Relaxed surfaces of LaNdNa2Te4 (Cm)

Miller indices refer to the conventional cell with roughly a = 15.2 Å, b = 4.6 Å, c = 8.0 Å, beta = 100.0°. A slab's termination, or an adsorbate's site, needn't be the most stable one. Unless it was free, the lattice is the bulk crystal's, which may come from another functional.

A (31-1) slab (4 La, 8 Na, 4 Nd and 16 Te atoms), relaxed in r2SCAN with the first 16 atoms held:
32
Lattice="9.2043 0 0 -4.5637 9.112 0 0 0 25.4748" pbc="T T F"
Te 7.031 2.251 11.065
Na 4.703 4.522 11.095
Te -2.225 6.796 11.123
La -4.453 9.027 11.111
Te 2.236 2.3 11.166
Nd -0.05 4.577 11.163
Te 2.333 6.795 11.154
Na 0.006 9.105 11.157
Te 0.121 4.559 14.309
Na -2.207 6.83 14.34
La 2.405 2.223 14.355
Na 6.864 2.301 14.401
Te 4.531 4.608 14.41
Nd 2.245 6.885 14.407
Te 0.069 9.104 14.367
Te 4.628 9.103 14.399
Te 4.685 4.535 7.694
Te 0.259 9.074 7.681
Te 9.106 0.003 7.916
Na 2.466 2.208 7.952
Nd 6.835 2.293 8.036
Te 0.066 4.479 7.964
La 2.371 6.725 7.986
Na -2.199 6.831 7.971
Nd -0.026 0.068 17.474
La 4.726 4.519 17.525
Na -0.112 4.615 17.537
Na -0.005 9.104 17.529
Te 2.242 2.31 17.586
Te 2.442 6.86 17.551
Te 6.925 2.253 17.814
Te -2.469 6.913 17.858

A (010) slab (5 La, 10 Na, 5 Nd and 20 Te atoms), relaxed in r2SCAN:
40
Lattice="7.9749 0 0 2.7671 14.85 0 0 0 24.8313" pbc="T T F"
Te 3.987 0.014 7.541
Te 3.611 11.35 7.639
Te 6.982 3.64 7.744
Te 1.461 7.358 7.851
Na 6.843 9.136 7.95
La 1.454 1.81 8.038
Na 4.179 5.597 7.988
Nd 9.191 13.075 8.192
Na 5.36 1.935 10.004
Nd 8.003 5.635 9.986
La 2.799 9.256 9.955
Na 5.332 12.959 9.96
Te 2.703 3.717 10.089
Te 5.436 7.449 10.057
Te 7.937 0.014 10.207
Te 8.001 11.152 10.161
Te 4.004 0 12.416
La 1.505 1.924 12.416
Te 6.886 3.789 12.416
Na 4.196 5.684 12.416
Te 1.417 7.422 12.416
Na 6.6 9.184 12.416
Te 3.87 11.161 12.416
Nd 9.235 12.95 12.416
Te 7.937 0.014 14.624
Te 2.703 3.717 14.742
Te 8.001 11.152 14.67
Na 5.36 1.935 14.828
Nd 8.003 5.635 14.845
Te 5.436 7.449 14.774
La 2.799 9.256 14.876
Na 5.332 12.959 14.871
Nd 9.191 13.075 16.639
La 1.454 1.81 16.793
Na 4.179 5.597 16.843
Na 6.843 9.136 16.882
Te 1.461 7.358 16.98
Te 6.982 3.64 17.088
Te 3.611 11.35 17.192
Te 3.987 0.014 17.291

A (001) slab (2 La, 4 Na, 2 Nd and 8 Te atoms), relaxed in r2SCAN with the first 6 atoms held:
16
Lattice="4.5956 0 0 -2.2978 7.5528 0 0 0 30.1761" pbc="T T F"
Na 0 1.305 12.683
Te 0 6.813 13.627
Na 2.298 4.754 14.516
Te 0 2.614 15.66
Nd 2.298 0.601 16.431
Te 2.298 6.11 17.501
Te 0 3.96 7.877
Nd 2.298 2.203 8.892
Te 0 0.011 9.562
La 0 5.569 10.693
Te 2.298 3.476 11.637
La 0 4.06 18.658
Te 2.298 1.925 19.414
Na 2.298 7.296 20.428
Te 0 5.444 21.476
Na 2.298 3.676 22.025

A (101) slab (4 La, 8 Na, 4 Nd and 16 Te atoms), relaxed in r2SCAN with the first 16 atoms held:
32
Lattice="4.5956 0 0 0 18.3279 0 0 0 25.538" pbc="T T F"
Na 0 0.072 11.101
Te 2.298 6.958 11.051
Te 2.298 11.523 11.149
Nd 0 13.827 11.055
Te 2.298 2.314 11.178
Na 0 4.566 11.2
Te 2.298 15.977 11.22
La 0 9.169 11.256
Nd 2.298 2.326 14.286
Na 2.298 6.899 14.332
Te 0 13.785 14.282
Te 0 0.022 14.38
Te 0 9.141 14.409
Na 2.298 11.393 14.431
Te 0 4.476 14.451
La 2.298 15.996 14.487
Te 0 0.19 7.725
Te 0 4.648 7.666
Te 0 8.981 7.924
Na 2.298 11.797 7.925
Nd 2.298 6.889 8.032
Te 0 13.786 8.004
Na 2.298 15.902 7.997
La 2.298 2.216 8.106
Nd 0 9.258 17.415
La 0 4.587 17.539
Na 0 13.887 17.532
Te 2.298 2.432 17.565
Te 2.298 15.994 17.583
Na 0 17.998 17.62
Te 2.298 11.214 17.822
Te 2.298 6.875 17.861
